Relaxed structures from a DFT study of these cases:
- a Ga vacancy near the interface of amorphous SiO2 on amorphous InGaZnO4
- a Ga vacancy with added 2 H near the interface of amorphous SiO2 on amorphous InGaZnO4

They can include metastable forms and reference structures, such as a clean host or a free molecule. Learned potentials proposed many of the starting structures, and made any amorphous part.

A periodic cell (Ga19H2In20O150Si35Zn20, charge +3, net moment 2 μB), relaxed in r2SCAN:
246
Lattice="11 0 0 0 11 0 0 0 26.3236" pbc="T T T"
O 6.858 4.554 0.024
Si 9.289 10.14 0.111
O 7.594 10.007 0.198
O 6.677 1.919 0.427
O 4.589 10.308 0.407
O 9.717 0.587 0.587
O 4.607 3.789 0.603
Zn 0.434 5.79 0.633
O 1.524 7.471 0.578
Zn 8.788 2.197 0.712
Ga 6.264 0.187 0.783
O 2.019 2.576 0.759
O 1.873 10.428 0.837
In 5.424 5.828 0.94
O 9.538 6.005 1.102
O 9.98 9.053 1.146
O 6.73 7.459 1.196
Zn 2.982 3.954 1.918
Ga 0.824 8.843 1.865
In 8.694 7.6 2.042
In 1.714 1.082 2.185
O 1.018 4.814 2.327
O 9.098 3.149 2.358
Zn 4.476 9.546 2.452
O 6.087 10.954 2.585
O 4.31 5.493 2.695
O 2.451 8.548 2.873
Ga 10.664 3.721 3.059
O 3.388 0.024 3.211
O 6.051 3.007 3.212
O 10.753 7.59 3.196
O 0.59 10.423 3.202
O 3.148 2.629 3.343
Zn 3.516 7.081 3.578
O 0.57 2.209 3.684
Zn 7.857 2.588 3.687
In 4.917 1.365 3.817
Ga 5.569 4.654 3.819
O 8.105 8.661 3.831
O 7.077 5.749 4.019
Zn 0.686 6.043 3.963
O 4.982 8.357 3.959
Zn 7.261 10.407 4.071
Ga 2.163 9.968 4.155
O 8.505 0.879 4.468
Zn 6.617 7.537 4.62
O 10.244 4.648 4.686
In 10.624 0.657 4.803
O 2.374 6.243 4.926
Ga 2.392 2.33 5.002
In 9.904 8.317 4.969
O 5.765 0.014 5.364
O 1.836 0.607 5.432
O 4.828 4.802 5.497
In 8.295 5.161 5.641
O 4.24 2.162 5.748
O 7.311 3.246 5.688
O 2.703 9.085 5.684
Zn 4.806 9.251 5.799
O 10.826 9.873 5.919
O 1.842 3.635 6.228
Ga 3.132 5.02 6.205
O 0.214 7.049 6.202
O 8.597 7.223 6.276
In 7.979 1.354 6.545
O 10.166 1.854 6.547
Zn 10.834 3.702 6.463
Ga 1.95 7.581 6.451
O 6.078 7.917 6.592
Ga 5.597 3.542 6.715
Ga 4.648 0.819 7.005
O 8.217 10.309 7.063
In 2.018 10.528 7.286
O 3.178 6.48 7.372
O 9.425 4.886 7.463
Ga 7.609 8.588 7.496
O 4.313 10.095 7.576
O 6.032 1.828 7.683
O 6.572 4.978 7.694
Ga 10.145 6.699 7.691
Zn 10.03 9.963 7.716
O 3.982 3.987 7.856
Zn 5.304 6.621 7.863
O 3 1.22 8.095
O 1.659 8.616 8.184
Ga 2.48 2.942 8.362
O 8.36 2.272 8.49
O 9.367 8.214 8.514
O 0.359 0.053 8.609
Zn 10.299 1.747 8.683
O 0.658 3.252 8.7
Ga 7.966 4.168 8.707
O 0.456 6.109 8.933
O 6.93 8.936 9.234
In 2.417 6.92 9.37
Ga 6.711 1.597 9.511
O 4.522 7.53 9.453
In 4.922 9.559 9.613
Zn 4.822 4.143 9.704
Ga 10.901 4.568 9.79
Zn 1.06 9.505 9.927
O 6.584 3.425 10.021
O 5.298 0.555 10.146
O 3.204 2.953 10.192
O 9.08 4.573 10.166
In 8.572 8.841 10.5
O 3.606 5.518 10.559
O 2.929 10.014 10.623
O 6.523 6.146 10.744
O 10.364 9.958 10.734
In 3.284 1.016 10.836
O 9.887 1.982 10.756
O 7.849 1.02 10.957
H 8.989 6.219 11.046
O 1.555 7.928 11.077
Ga 4.853 6.708 11.328
O 0.714 4.812 11.428
Zn 2.59 4.176 11.523
O 9.282 7.049 11.483
Ga 10.702 0.576 11.597
In 8.191 3.113 11.63
O 1.377 1.251 11.862
H 7.305 5.499 12.033
O 4.814 8.459 11.993
In 0.326 6.808 12.327
O 7.625 9.238 12.358
O 5.775 2.574 12.484
O 7.589 4.829 12.703
In 2.814 8.938 12.685
Zn 7.994 0.2 12.824
O 3.737 0.897 12.978
O 4.633 5.736 13.098
O 9.955 10.931 13.194
Zn 0.555 4.021 13.28
Si 5.222 1.34 13.444
O 2.269 6.949 13.431
Zn 8.535 7.762 13.375
Ga 5.881 9.122 13.417
O 6.153 0.02 13.499
O 8.387 2.125 13.544
O 2.502 4.277 13.458
O 10.4 8.29 13.537
O 10.401 5.5 13.699
O 1.331 10.077 13.796
Si 3.192 5.703 13.93
In 1.816 1.207 13.951
O 10.982 2.419 14.023
In 5.986 4.243 13.95
Si 10.737 9.767 14.061
O 6.81 7.785 14.368
O 4.17 9.238 14.442
O 5.308 2.385 14.696
Si 9.491 2.425 14.715
Si 9.8 5.371 15.201
O 9.129 3.902 15.301
O 8.714 6.562 15.419
O 6.362 5.345 15.549
O 3.47 5.697 15.509
Si 7.083 6.751 15.638
O 10.177 9.901 15.565
O 2.348 1.916 15.732
O 9.548 1.403 15.947
Si 4.1 9.68 16.038
O 0.055 5.487 16.181
O 5.348 10.682 16.233
O 2.747 10.466 16.455
Si 9.402 10.918 16.575
O 7.822 10.643 16.659
Si 2.527 0.996 17.04
O 4.447 3.729 16.97
Si 3.64 5.12 17.028
O 6.711 7.431 17.043
O 4.29 8.441 17.036
Si 6.446 0.188 17.31
O 6.312 1.806 17.405
O 2.153 4.917 17.645
Si 0.607 5.4 17.691
Si 4.961 2.55 17.943
Si 5.31 7.503 17.877
O 1.238 1.085 17.996
O 3.788 1.431 17.964
O 4.525 6.098 17.969
O 10.033 10.733 18.034
O 0.507 6.897 18.297
O 10.662 4.404 18.54
O 6.248 10.597 18.801
Si 10.991 0.685 18.926
O 10.088 1.969 19.314
O 5.722 8.091 19.33
O 5.277 3.148 19.41
O 2.497 7.968 19.673
Si 10.369 3.466 19.825
Si 1.016 7.309 19.766
Si 5.722 9.605 19.958
O 0.494 10.95 20.259
O 4.175 9.88 20.354
O 3.096 4.171 20.46
O 0.029 8.373 20.478
Si 4.664 3.902 20.689
O 9.115 4.019 20.714
O 1.106 5.969 20.658
O 0.672 3.408 20.778
O 5.333 5.362 20.936
Si 3.215 8.716 20.925
Si 1.709 4.567 21.163
Si 0.541 9.703 21.27
O 6.544 9.769 21.336
O 4.002 7.596 21.802
O 2.052 9.421 21.799
O 4.875 3.017 22.026
Si 5.016 6.391 22.142
Si 8.77 3.948 22.29
O 6.442 7.022 22.54
O 7.46 3.051 22.563
O 10.652 10 22.568
O 1.898 4.718 22.757
O 5.937 0.857 22.92
O 8.885 8.086 22.895
Si 6.592 10.382 22.853
Si 6.019 2.454 23.01
O 8.525 5.426 22.978
O 10.075 3.398 23.073
Si 7.87 6.891 23.236
O 8.17 10.62 23.165
O 4.381 5.528 23.395
Si 9.359 9.568 23.391
Si 2.922 5.038 23.945
O 5.919 9.446 23.983
O 5.704 2.922 24.54
Si 10.526 3.419 24.623
O 0.694 2.323 24.832
O 2.943 3.668 24.835
O 2.388 6.313 24.816
O 7.633 6.921 24.865
O 9.71 9.587 24.974
O 10.874 4.917 25.225
O 2.813 9.083 25.174
O 2.958 0.916 25.264
O 9.12 3.175 25.442
Si 2.187 2.369 25.465
In 8.7 5.286 25.711
In 6.261 8.409 25.67
Si 2.744 7.56 25.782
Si 3.044 10.462 26.017
Si 5.9 3.233 26.104
O 4.309 7.324 26.289

A periodic cell (Ga19H2In20O150Si35Zn20, charge +1, net moment 2 μB), relaxed in r2SCAN:
246
Lattice="11 0 0 0 11 0 0 0 26.3236" pbc="T T T"
O 6.848 4.56 0.032
Si 9.286 10.137 0.117
O 7.588 10.007 0.197
O 6.667 1.92 0.419
O 4.602 10.32 0.379
O 9.713 0.594 0.537
O 4.594 3.796 0.596
Zn 0.442 5.805 0.646
O 1.53 7.489 0.574
Zn 8.788 2.201 0.712
Ga 6.264 0.19 0.793
O 2.034 2.586 0.757
O 1.886 10.453 0.828
In 5.42 5.828 0.967
O 9.549 6.03 1.116
O 6.743 7.446 1.185
O 9.977 9.061 1.156
Ga 0.826 8.846 1.9
Zn 2.963 3.974 1.951
In 8.7 7.608 2.069
In 1.731 1.094 2.194
O 9.076 3.196 2.329
O 1.031 4.828 2.316
Zn 4.49 9.542 2.492
O 6.091 10.943 2.585
O 4.309 5.488 2.707
O 2.486 8.566 2.865
Ga 10.656 3.735 3.034
O 3.404 0.035 3.203
O 6.05 3.012 3.192
O 10.777 7.607 3.197
O 0.611 10.422 3.19
O 3.152 2.633 3.355
O 0.543 2.205 3.609
Zn 3.531 7.092 3.606
Zn 7.865 2.599 3.68
In 4.933 1.369 3.826
Ga 5.581 4.651 3.836
O 8.11 8.67 3.826
O 7.085 5.752 4.006
Zn 0.687 6.048 4.001
O 5.015 8.336 3.969
Zn 7.262 10.411 4.106
Ga 2.174 9.989 4.166
O 8.508 0.884 4.434
O 10.252 4.677 4.644
Zn 6.651 7.53 4.674
In 10.636 0.685 4.791
O 2.386 6.264 4.929
Ga 2.451 2.352 5.043
In 9.909 8.339 4.976
O 5.745 0.001 5.35
O 1.863 0.635 5.418
O 4.846 4.81 5.511
In 8.301 5.156 5.646
O 7.32 3.248 5.661
O 2.718 9.103 5.68
O 4.281 2.183 5.758
Zn 4.804 9.241 5.817
O 10.865 9.889 5.882
O 1.864 3.687 6.185
Ga 3.154 5.053 6.224
O 0.219 7.059 6.191
O 8.588 7.22 6.227
Zn 10.874 3.727 6.434
In 8.049 1.379 6.537
O 10.191 1.912 6.469
Ga 1.95 7.617 6.474
O 6.09 7.922 6.622
Ga 5.623 3.554 6.75
Ga 4.686 0.829 7.019
O 8.268 10.299 6.963
In 2.038 10.577 7.305
O 9.473 4.883 7.43
O 3.185 6.507 7.375
Ga 7.626 8.623 7.497
O 4.309 10.113 7.578
O 6.096 1.812 7.669
O 6.642 4.98 7.666
Ga 10.152 6.699 7.687
Zn 10.075 9.981 7.706
O 4.046 4.035 7.904
Zn 5.333 6.628 7.915
O 3.059 1.27 8.094
O 1.655 8.636 8.164
O 8.443 2.235 8.478
Ga 2.585 2.981 8.476
O 9.35 8.213 8.479
O 0.4 0.084 8.557
Zn 10.388 1.76 8.682
O 0.747 3.272 8.733
Ga 8.006 4.126 8.706
O 0.462 6.134 8.928
O 6.949 9.054 9.209
In 2.402 6.977 9.38
O 4.509 7.567 9.447
Ga 6.767 1.555 9.522
In 4.921 9.578 9.615
Zn 4.959 4.29 9.816
Ga 10.926 4.584 9.781
Zn 1.054 9.563 9.938
O 6.656 3.358 9.976
O 9.114 4.594 10.125
O 5.32 0.557 10.153
O 3.305 2.976 10.271
In 8.564 8.872 10.496
O 3.514 5.583 10.57
O 2.946 10.03 10.635
O 6.304 5.905 10.656
O 10.318 9.968 10.722
O 9.907 2.032 10.818
In 3.317 1.025 10.887
O 7.896 1.014 10.98
H 8.93 6.198 11.074
O 1.529 7.95 11.103
Ga 4.833 6.723 11.326
O 0.707 4.816 11.435
H 6.841 5.476 11.404
O 9.247 7.045 11.46
Ga 10.661 0.555 11.598
Zn 2.603 4.209 11.552
In 8.203 3.152 11.667
O 1.363 1.207 11.866
O 4.8 8.459 12.014
In 0.306 6.809 12.326
O 5.744 2.521 12.421
O 7.589 9.224 12.362
O 7.582 4.846 12.625
In 2.79 8.917 12.68
Zn 7.979 0.191 12.831
O 3.724 0.881 13.031
O 4.594 5.739 13.115
Zn 0.522 3.997 13.246
O 9.946 10.924 13.229
Zn 8.472 7.653 13.292
Ga 5.88 9.118 13.422
O 6.139 0.019 13.541
Si 5.218 1.349 13.46
O 2.466 4.273 13.488
O 2.233 6.944 13.468
O 10.337 8.262 13.542
O 8.364 2.077 13.598
O 10.383 5.485 13.703
O 1.306 10.034 13.823
In 1.779 1.175 13.947
In 6.076 4.281 13.863
Si 3.167 5.698 13.948
O 10.972 2.41 14.039
Si 10.703 9.731 14.064
O 6.809 7.782 14.391
O 4.16 9.216 14.461
O 5.319 2.45 14.654
Si 9.483 2.394 14.733
Si 9.786 5.343 15.199
O 9.138 3.87 15.338
O 6.309 5.345 15.546
O 3.426 5.708 15.537
O 8.697 6.518 15.456
Si 7.069 6.727 15.641
O 10.168 9.862 15.586
O 2.309 1.865 15.745
O 9.58 1.383 15.983
Si 4.094 9.652 16.045
O 0.051 5.474 16.178
O 5.334 10.665 16.255
O 2.741 10.422 16.495
Si 9.404 10.892 16.58
O 7.819 10.639 16.669
Si 2.515 0.958 17.049
O 4.412 3.715 16.985
Si 3.627 5.117 17.034
O 6.718 7.406 17.062
O 4.294 8.421 17.054
Si 6.439 0.179 17.31
O 6.299 1.796 17.409
O 2.144 4.922 17.681
Si 0.594 5.391 17.683
Si 4.943 2.534 17.937
Si 5.315 7.479 17.883
O 1.242 1.043 18.032
O 3.777 1.41 17.971
O 4.522 6.079 17.99
O 10.021 10.701 18.052
O 0.474 6.889 18.297
O 10.653 4.394 18.54
O 6.254 10.59 18.808
Si 10.977 0.658 18.935
O 10.085 1.952 19.316
O 5.723 8.077 19.34
O 5.268 3.125 19.411
O 2.478 7.968 19.654
Si 10.367 3.45 19.819
Si 1.002 7.298 19.756
Si 5.722 9.594 19.954
O 4.17 9.868 20.345
O 0.46 10.936 20.287
O 3.097 4.154 20.479
O 0.02 8.354 20.489
O 1.111 5.96 20.647
Si 4.668 3.883 20.689
O 9.113 3.995 20.709
O 0.671 3.399 20.774
O 5.34 5.343 20.931
Si 3.209 8.703 20.906
Si 1.705 4.559 21.165
Si 0.534 9.681 21.284
O 6.536 9.77 21.336
O 3.99 7.574 21.774
O 2.053 9.406 21.791
O 4.888 2.999 22.025
Si 5.011 6.377 22.13
Si 8.773 3.941 22.288
O 6.428 7.018 22.532
O 7.471 3.033 22.563
O 10.665 9.962 22.596
O 1.882 4.73 22.756
O 5.945 0.848 22.941
O 8.51 5.428 22.93
O 8.867 8.077 22.883
Si 6.601 10.374 22.856
Si 6.028 2.447 23.022
O 10.085 3.417 23.074
O 8.183 10.617 23.146
Si 7.856 6.878 23.233
O 4.369 5.518 23.378
Si 9.353 9.547 23.401
Si 2.91 5.05 23.944
O 5.943 9.423 23.976
O 5.706 2.935 24.54
Si 10.518 3.443 24.635
O 0.688 2.343 24.837
O 2.936 3.679 24.825
O 2.393 6.339 24.799
O 7.627 6.9 24.856
O 9.685 9.549 24.982
O 2.957 0.931 25.245
O 10.875 4.934 25.234
O 2.823 9.097 25.169
O 9.1 3.188 25.424
Si 2.184 2.38 25.469
In 6.263 8.408 25.685
In 8.701 5.287 25.755
Si 2.749 7.576 25.785
Si 3.054 10.48 26.014
Si 5.893 3.24 26.112
O 4.313 7.323 26.283

A periodic cell (Ga19H2In20O150Si35Zn20, charge +2, net moment 1 μB), relaxed in r2SCAN:
246
Lattice="11 0 0 0 11 0 0 0 26.3236" pbc="T T T"
O 6.847 4.559 0.032
Si 9.291 10.145 0.117
O 7.592 10.01 0.198
O 6.665 1.921 0.425
O 4.588 10.317 0.392
O 9.72 0.592 0.574
O 4.594 3.794 0.597
Zn 0.434 5.797 0.636
O 1.527 7.479 0.576
Zn 8.787 2.2 0.705
Ga 6.26 0.188 0.786
O 2.015 2.58 0.755
O 1.872 10.437 0.83
In 5.417 5.831 0.95
O 9.541 6.013 1.118
O 9.978 9.052 1.146
O 6.734 7.454 1.187
Zn 2.968 3.963 1.926
Ga 0.82 8.845 1.879
In 8.694 7.605 2.051
In 1.705 1.085 2.183
O 9.09 3.165 2.347
O 1.023 4.821 2.322
Zn 4.468 9.546 2.468
O 6.076 10.948 2.583
O 4.306 5.493 2.698
O 2.462 8.559 2.87
Ga 10.658 3.728 3.046
O 3.382 0.034 3.204
O 6.047 3.009 3.204
O 10.764 7.599 3.195
O 0.589 10.425 3.196
O 3.148 2.638 3.344
Zn 3.518 7.088 3.59
O 0.563 2.213 3.661
Zn 7.856 2.582 3.675
In 4.914 1.368 3.818
Ga 5.57 4.654 3.821
O 8.102 8.664 3.826
O 7.075 5.753 4.008
Zn 0.686 6.048 3.974
O 4.991 8.349 3.961
Zn 7.248 10.405 4.081
Ga 2.158 9.982 4.161
O 8.489 0.875 4.453
Zn 6.627 7.535 4.641
O 10.25 4.665 4.668
In 10.614 0.674 4.801
O 2.377 6.249 4.929
Ga 2.399 2.337 5.004
In 9.903 8.325 4.968
O 5.744 0.011 5.358
O 1.836 0.617 5.424
O 4.832 4.809 5.499
In 8.307 5.159 5.623
O 4.246 2.17 5.747
O 7.307 3.258 5.681
O 2.7 9.094 5.682
Zn 4.798 9.245 5.804
O 10.82 9.882 5.903
O 1.844 3.646 6.219
Ga 3.135 5.028 6.206
O 0.215 7.05 6.197
O 8.591 7.218 6.248
In 8.002 1.372 6.543
O 10.146 1.89 6.5
Zn 10.836 3.708 6.455
Ga 1.949 7.596 6.467
O 6.084 7.92 6.605
Ga 5.6 3.543 6.717
Ga 4.659 0.816 7.001
O 8.218 10.318 7.061
In 2.008 10.546 7.294
O 3.188 6.483 7.373
O 9.424 4.891 7.458
Ga 7.614 8.6 7.503
O 4.313 10.096 7.58
O 6.043 1.829 7.676
O 6.566 4.972 7.71
Ga 10.145 6.701 7.686
Zn 10.042 9.986 7.72
O 3.984 3.989 7.857
Zn 5.306 6.62 7.868
O 3.025 1.231 8.093
O 1.669 8.604 8.173
Ga 2.486 2.943 8.365
O 8.374 2.269 8.5
O 9.351 8.208 8.496
O 0.385 0.065 8.573
Zn 10.334 1.73 8.674
O 0.666 3.261 8.695
Ga 7.973 4.162 8.705
O 0.453 6.114 8.932
O 6.931 8.947 9.243
In 2.415 6.933 9.373
Ga 6.726 1.592 9.511
O 4.528 7.532 9.46
In 4.921 9.567 9.607
Zn 4.828 4.135 9.7
Ga 10.902 4.57 9.783
Zn 1.052 9.517 9.923
O 6.589 3.42 10.027
O 5.303 0.562 10.144
O 3.203 2.951 10.199
O 9.083 4.576 10.166
In 8.577 8.855 10.501
O 3.614 5.514 10.553
O 2.947 10.004 10.633
In 3.275 1.009 10.825
O 9.899 1.989 10.788
O 6.531 6.141 10.758
O 10.34 9.931 10.751
O 7.857 1.025 10.968
H 8.983 6.22 11.049
O 1.568 7.908 11.091
Ga 4.856 6.709 11.318
O 0.714 4.81 11.423
Zn 2.596 4.183 11.524
O 9.274 7.049 11.488
Ga 10.68 0.535 11.588
In 8.201 3.11 11.63
O 1.361 1.22 11.856
H 7.31 5.494 12.034
O 4.814 8.445 12.007
In 0.324 6.812 12.326
O 7.61 9.239 12.369
O 5.774 2.579 12.484
O 7.595 4.826 12.707
In 2.807 8.924 12.671
Zn 7.994 0.201 12.827
O 3.731 0.909 12.974
O 4.626 5.73 13.102
O 9.954 10.941 13.23
Zn 0.544 4.009 13.251
Si 5.217 1.344 13.441
Zn 8.529 7.764 13.362
Ga 5.884 9.12 13.415
O 6.146 0.025 13.506
O 2.495 4.273 13.46
O 2.261 6.945 13.46
O 8.385 2.13 13.559
O 10.392 8.283 13.552
O 10.397 5.492 13.695
O 1.331 10.061 13.808
In 1.803 1.195 13.935
In 5.984 4.246 13.942
Si 3.186 5.697 13.935
O 10.989 2.425 14.042
Si 10.734 9.762 14.071
O 6.816 7.782 14.383
O 4.172 9.236 14.444
O 5.305 2.39 14.693
Si 9.495 2.421 14.722
Si 9.807 5.364 15.199
O 9.14 3.896 15.32
O 8.723 6.551 15.436
O 3.475 5.683 15.515
O 6.367 5.338 15.551
Si 7.093 6.741 15.641
O 10.189 9.888 15.585
O 2.354 1.88 15.725
O 9.553 1.397 15.957
Si 4.105 9.664 16.038
O 0.07 5.484 16.173
O 5.348 10.673 16.242
O 2.752 10.435 16.482
Si 9.406 10.91 16.578
O 7.824 10.636 16.66
Si 2.53 0.972 17.039
O 4.443 3.718 16.978
Si 3.645 5.113 17.031
O 4.307 8.422 17.031
O 6.728 7.411 17.056
Si 6.449 0.18 17.31
O 6.312 1.797 17.412
O 2.158 4.92 17.657
Si 0.611 5.399 17.684
Si 4.958 2.537 17.946
Si 5.322 7.489 17.879
O 1.24 1.067 17.996
O 3.786 1.419 17.969
O 4.534 6.086 17.976
O 10.025 10.726 18.045
O 0.502 6.898 18.29
O 10.664 4.405 18.534
O 6.257 10.589 18.803
Si 10.991 0.678 18.926
O 10.095 1.967 19.309
O 5.726 8.084 19.334
O 5.276 3.136 19.415
O 2.495 7.971 19.661
Si 10.373 3.465 19.819
Si 1.015 7.309 19.756
Si 5.727 9.599 19.958
O 0.49 10.949 20.266
O 4.178 9.874 20.35
O 3.1 4.169 20.463
O 0.029 8.371 20.474
O 1.111 5.969 20.646
Si 4.668 3.896 20.692
O 9.116 4.01 20.704
O 0.676 3.41 20.772
O 5.341 5.354 20.937
Si 3.216 8.711 20.916
Si 1.711 4.569 21.161
Si 0.541 9.697 21.272
O 6.545 9.77 21.337
O 3.997 7.584 21.789
O 2.055 9.415 21.793
O 4.877 3.011 22.027
Si 5.016 6.385 22.141
Si 8.772 3.951 22.283
O 6.434 7.026 22.542
O 7.462 3.052 22.556
O 10.659 9.987 22.574
O 1.893 4.73 22.752
O 5.943 0.857 22.924
O 8.521 5.437 22.936
O 8.875 8.091 22.891
Si 6.601 10.383 22.855
Si 6.024 2.455 23.015
O 10.079 3.415 23.068
Si 7.866 6.889 23.234
O 8.18 10.629 23.152
O 4.376 5.523 23.39
Si 9.359 9.567 23.396
Si 2.915 5.045 23.945
O 5.936 9.442 23.981
O 5.705 2.93 24.54
Si 10.512 3.435 24.628
O 0.681 2.334 24.831
O 2.932 3.672 24.828
O 2.39 6.327 24.806
O 7.636 6.908 24.86
O 9.702 9.581 24.977
O 10.871 4.925 25.231
O 2.813 9.09 25.169
O 2.947 0.923 25.252
O 9.095 3.181 25.421
Si 2.174 2.374 25.463
In 8.7 5.283 25.742
In 6.268 8.409 25.675
Si 2.745 7.569 25.782
Si 3.043 10.472 26.013
Si 5.892 3.238 26.109
O 4.31 7.327 26.283

A periodic cell (Ga19H2In20O150Si35Zn20, charge +2, net moment 3 μB), relaxed in r2SCAN:
246
Lattice="11 0 0 0 11 0 0 0 26.3236" pbc="T T T"
O 6.849 4.567 0.041
Si 9.3 10.155 0.098
O 7.6 10.023 0.181
O 6.654 1.929 0.425
O 4.592 10.322 0.358
O 9.73 0.603 0.557
O 4.589 3.815 0.601
Zn 0.445 5.812 0.582
O 1.545 7.489 0.571
Zn 8.775 2.199 0.677
O 2.03 2.573 0.728
Ga 6.257 0.188 0.766
O 1.886 10.429 0.81
In 5.425 5.847 0.966
O 9.556 6.026 1.09
O 9.998 9.065 1.121
O 6.721 7.486 1.186
Zn 2.971 3.968 1.905
Ga 0.854 8.849 1.859
In 8.702 7.623 2.007
In 1.714 1.089 2.152
O 9.082 3.186 2.305
O 1.044 4.821 2.26
Zn 4.456 9.549 2.464
O 6.053 10.93 2.565
O 4.309 5.517 2.716
O 2.557 8.582 2.853
Ga 10.669 3.731 2.976
O 3.389 0.058 3.19
O 6.049 3.02 3.201
O 10.834 7.628 3.168
O 0.622 10.412 3.173
O 3.156 2.663 3.348
O 0.552 2.206 3.596
Zn 7.864 2.603 3.645
Zn 3.558 7.098 3.626
In 4.917 1.384 3.798
Ga 5.572 4.663 3.834
O 8.139 8.699 3.759
Zn 0.739 6.053 3.882
O 7.08 5.753 3.973
Zn 7.248 10.403 4.043
O 5.056 8.364 4.063
Ga 2.18 9.999 4.156
O 8.479 0.882 4.418
O 10.277 4.705 4.585
In 10.618 0.663 4.731
Zn 6.752 7.536 4.697
O 2.372 6.272 4.936
In 9.918 8.324 4.936
Ga 2.434 2.35 5.016
O 5.704 10.958 5.341
O 1.858 0.629 5.413
O 4.858 4.821 5.528
In 8.342 5.153 5.577
O 7.325 3.266 5.683
O 2.727 9.09 5.677
O 4.279 2.174 5.754
Zn 4.784 9.227 5.844
O 10.861 9.886 5.871
O 8.439 7.264 6.09
O 1.865 3.667 6.207
Ga 3.156 5.037 6.226
O 0.168 7.056 6.225
Zn 10.88 3.779 6.301
O 10.194 1.955 6.384
In 8.034 1.37 6.504
Ga 1.93 7.586 6.463
O 6.039 7.923 6.656
Ga 5.64 3.562 6.758
Ga 4.685 0.834 7.008
O 8.257 10.301 6.988
In 2.004 10.561 7.28
O 9.465 4.899 7.427
O 3.171 6.489 7.378
Ga 7.614 8.616 7.496
O 4.355 10.087 7.56
O 6.109 1.795 7.674
Zn 10.062 9.923 7.693
O 6.612 4.927 7.792
Ga 10.209 6.655 7.763
O 4.053 4.008 7.913
Zn 5.338 6.583 7.942
O 3.078 1.214 8.129
O 1.658 8.614 8.158
Zn 10.453 1.747 8.395
O 9.327 8.152 8.446
O 0.376 0.053 8.543
O 8.49 2.197 8.458
Ga 2.611 2.954 8.491
Ga 8.062 4.082 8.717
O 0.771 3.177 8.829
O 0.496 6.075 8.977
O 6.958 9.027 9.221
In 2.43 6.945 9.386
Ga 6.818 1.504 9.493
O 4.519 7.547 9.458
In 4.95 9.547 9.671
Zn 5.024 4.269 9.819
Ga 10.987 4.527 9.838
Zn 1.084 9.513 9.923
O 6.738 3.275 10.058
O 5.389 0.526 10.179
O 9.17 4.465 10.187
O 3.351 2.966 10.284
In 8.553 8.854 10.517
O 3.532 5.554 10.584
O 2.953 10.02 10.635
O 6.293 5.856 10.694
O 10.354 9.867 10.723
In 3.309 1.01 10.835
O 8.082 0.783 10.883
O 9.32 1.632 10.932
H 8.943 6.176 11.044
O 1.557 7.915 11.109
Ga 4.823 6.71 11.34
O 9.251 7.017 11.438
O 0.734 4.782 11.493
H 6.82 5.524 11.496
Ga 10.648 0.438 11.602
Zn 2.636 4.186 11.584
O 1.268 1.236 11.795
In 8.092 3.309 11.799
O 4.8 8.456 12.007
In 0.298 6.799 12.329
O 7.577 9.188 12.391
O 5.811 2.584 12.452
In 2.782 8.892 12.694
O 7.534 5.007 12.771
Zn 7.964 0.149 12.916
O 3.698 0.986 12.971
O 4.577 5.785 13.152
O 9.912 10.886 13.242
Zn 8.431 7.553 13.296
Si 5.204 1.39 13.431
Zn 0.57 4.041 13.363
Ga 5.867 9.106 13.437
O 6.093 0.035 13.489
O 2.497 4.28 13.525
O 2.196 6.95 13.505
O 10.303 8.231 13.542
O 8.342 2.084 13.576
O 10.346 5.482 13.709
O 1.271 10.03 13.789
In 1.739 1.169 13.904
O 10.942 2.409 14.005
In 6.004 4.348 13.972
Si 3.152 5.725 13.986
Si 10.676 9.693 14.079
O 6.788 7.784 14.431
O 4.144 9.229 14.45
Si 9.465 2.394 14.724
O 5.318 2.456 14.659
Si 9.763 5.343 15.217
O 9.114 3.864 15.333
O 8.685 6.522 15.489
O 3.424 5.739 15.567
O 10.151 9.837 15.599
O 2.315 1.86 15.686
O 6.293 5.377 15.652
Si 7.063 6.759 15.703
O 9.557 1.36 15.946
Si 4.079 9.661 16.044
O 0.05 5.453 16.169
O 5.321 10.674 16.235
O 2.721 10.428 16.477
Si 9.384 10.881 16.583
O 7.797 10.641 16.666
Si 2.496 0.972 17.012
O 4.405 3.732 16.983
O 4.285 8.427 17.047
Si 3.621 5.134 17.063
O 6.719 7.454 17.113
Si 6.417 0.186 17.307
O 6.278 1.803 17.402
O 2.133 4.924 17.689
Si 0.585 5.397 17.684
O 3.75 1.424 17.942
Si 4.923 2.542 17.936
Si 5.298 7.502 17.91
O 1.203 1.078 17.965
O 4.513 6.097 18.016
O 10.003 10.713 18.051
O 0.471 6.901 18.279
O 10.631 4.406 18.531
O 6.216 10.599 18.801
Si 10.973 0.678 18.915
O 10.075 1.963 19.309
O 5.24 3.126 19.413
O 5.684 8.099 19.369
Si 0.988 7.318 19.743
O 2.468 7.983 19.652
Si 10.349 3.464 19.814
Si 5.691 9.622 19.968
O 0.5 10.953 20.246
O 4.143 9.894 20.366
O 3.08 4.184 20.465
O 0 8.381 20.457
O 1.086 5.981 20.639
Si 4.647 3.9 20.688
O 9.088 4.01 20.693
O 0.655 3.419 20.763
O 5.331 5.355 20.927
Si 3.189 8.714 20.914
Si 1.687 4.582 21.154
Si 0.52 9.704 21.256
O 6.522 9.803 21.337
O 3.975 7.585 21.777
O 2.022 9.402 21.797
O 4.854 3.021 22.029
Si 5.001 6.391 22.126
Si 8.751 3.958 22.273
O 6.418 7.033 22.531
O 10.624 10.013 22.543
O 7.44 3.065 22.554
O 1.869 4.741 22.747
O 5.919 0.874 22.941
O 8.51 5.447 22.926
O 8.854 8.105 22.879
Si 6.577 10.402 22.858
Si 6.003 2.473 23.019
O 10.062 3.415 23.047
Si 7.851 6.899 23.224
O 8.155 10.643 23.161
O 4.361 5.529 23.374
Si 9.339 9.582 23.38
Si 2.904 5.046 23.931
O 5.91 9.45 23.972
O 5.694 2.953 24.544
Si 10.505 3.438 24.603
O 0.674 2.339 24.81
O 2.933 3.668 24.804
O 2.38 6.319 24.808
O 7.625 6.915 24.851
O 9.706 9.594 24.956
O 2.817 9.085 25.142
O 2.936 0.916 25.217
O 10.863 4.931 25.198
Si 2.172 2.37 25.435
O 9.09 3.186 25.401
In 8.694 5.287 25.724
In 6.254 8.419 25.662
Si 2.755 7.57 25.767
Si 3.048 10.469 25.982
Si 5.886 3.253 26.113
O 4.316 7.325 26.265
